Relaxed structures from a DFT study of the gas-phase oxygen transfer Co(CO)3 + N2O → CoO(CO)3 + N2

They can include metastable forms and fragments. Learned potentials proposed many of the starting structures.

A free molecule (3 C, 1 Co and 4 O atoms, quartet), relaxed in ωB97X-D3(BJ):
8
pbc="F F F"
Co -0.055 0.084 0.131
C -0.205 1.339 -1.325
O -0.359 2.198 -2.046
C 1.754 -0.373 0.615
O 2.778 -0.543 1.065
C -1.259 -1.418 0.018
O -2.05 -2.222 0.107
O -0.605 0.934 1.435

A free molecule (3 C, 1 Co and 4 O atoms, doublet), relaxed in ωB97X-D3(BJ):
8
pbc="F F F"
Co -0.197 -0.396 0.451
C -0.577 -0.831 -1.344
O -0.841 -1.161 -2.395
C -0.818 1.436 0.473
O -1.234 2.484 0.564
C 1.664 -0.097 0.29
O 2.79 0.025 0.255
O -0.786 -1.461 1.705

The reactants' complex (3 C, 1 Co, 2 N and 4 O atoms, doublet), relaxed in ωB97X-D3(BJ):
10
pbc="F F F"
Co -0.043 -0.245 -0.36
C 0.366 0.413 -2.009
O 0.678 0.738 -3.059
C -0.725 -1.932 -0.284
O -1.071 -3.021 -0.293
C 1.664 -0.576 0.27
O 2.718 -0.791 0.644
N -0.774 1.059 0.95
N -1.189 1.791 1.682
O -1.626 2.564 2.457

An intermediate (3 C, 1 Co, 2 N and 4 O atoms, doublet), relaxed in ωB97X-D3(BJ):
10
pbc="F F F"
Co -0.132 -0.061 0.066
C -1.135 -1.679 -0.397
O -1.747 -2.601 -0.625
C -0.042 0.795 -1.649
O -0.014 1.34 -2.641
C 1.64 -0.783 0.223
O 2.685 -1.192 0.362
N 0.458 1.93 1.216
N -0.49 1.685 1.864
O -1.224 0.565 1.581
